Relaxed surfaces of CdCaS2 (R-3m)

Miller indices refer to the conventional cell with roughly a = 3.9 Å, c = 19.3 Å. A slab's termination, or an adsorbate's site, needn't be the most stable one. Unless it was free, the lattice is the bulk crystal's, which may come from another functional.

A (10-14) slab (6 Ca, 6 Cd and 12 S atoms), relaxed in r2SCAN+rVV10:
24
Lattice="3.953 0 0 0 7.7972 0 0 0 28.9736" pbc="T T F"
S 0 3.921 7.453
S 0 7.657 7.52
Ca 1.976 1.884 7.564
Cd 1.976 5.776 7.712
Cd 0 0.018 10.246
S 1.976 1.905 10.333
Ca 0 3.905 10.297
S 1.976 5.905 10.344
S 0 0.11 13.039
Cd 1.976 1.996 13.103
S 0 3.889 13.127
Ca 1.976 5.893 13.127
Ca 0 0.119 15.846
S 1.976 2.123 15.847
Cd 0 4.016 15.871
S 1.976 5.902 15.935
S 0 0.107 18.63
S 0 4.107 18.641
Ca 1.976 2.107 18.676
Cd 1.976 5.994 18.728
Cd 0 0.236 21.262
Ca 0 4.129 21.409
S 1.976 2.091 21.52
S 1.976 6.152 21.454

A (10-17) slab (14 Ca, 14 Cd and 28 S atoms), relaxed in r2SCAN+rVV10:
56
Lattice="7.906 0 0 -1.9765 10.1866 0 0 0 29.891" pbc="T T F"
S 0.008 8.137 7.941
S 3.951 8.125 7.943
Cd 5.926 9.528 7.972
Ca 5.943 6.286 8.614
Ca 1.968 6.372 8.578
S 0.017 4.381 9.128
S 3.936 4.451 9.123
Cd 2.034 2.753 9.811
Cd 5.871 2.758 9.8
S -0.003 0.892 9.975
S 3.957 0.942 10.104
Ca 0.078 9.118 10.592
Ca 3.876 9.109 10.59
S 1.972 7.177 11.253
S 5.935 7.224 11.252
Cd -0.01 5.375 11.697
Cd 3.965 5.39 11.707
S 1.96 3.532 12.31
S 5.946 3.536 12.302
Ca 0.002 1.583 12.839
Ca 3.951 1.602 12.832
S -0.001 9.866 13.365
S 3.954 9.863 13.364
Cd 1.975 8.049 13.892
Cd 5.932 8.046 13.87
S 3.951 6.222 14.339
S 0.003 6.233 14.359
Ca 1.974 4.3 14.946
Ca 5.932 4.304 14.945
S -0.003 2.372 15.532
S 3.955 2.383 15.552
Cd 1.974 0.559 16.021
Cd 5.931 0.556 15.999
S 1.975 8.928 16.527
S 5.93 8.925 16.526
Ca -0.002 7.021 17.052
Ca 3.955 7.003 17.059
S 1.96 5.069 17.589
S 5.946 5.072 17.581
Cd 0.01 3.229 18.194
Cd 3.941 3.215 18.184
S 1.97 1.381 18.639
S 5.934 1.427 18.638
Ca 2.054 9.682 19.301
Ca 5.851 9.674 19.299
S 3.949 7.663 19.787
S 0.003 7.713 19.916
Cd 2.035 5.847 20.091
Cd 5.872 5.851 20.08
S -0.017 4.224 20.763
S 3.97 4.154 20.768
Ca 5.938 2.232 21.313
Ca 1.963 2.319 21.277
S 3.955 0.479 21.948
Cd 0.003 9.263 21.919
S -0.008 0.468 21.95
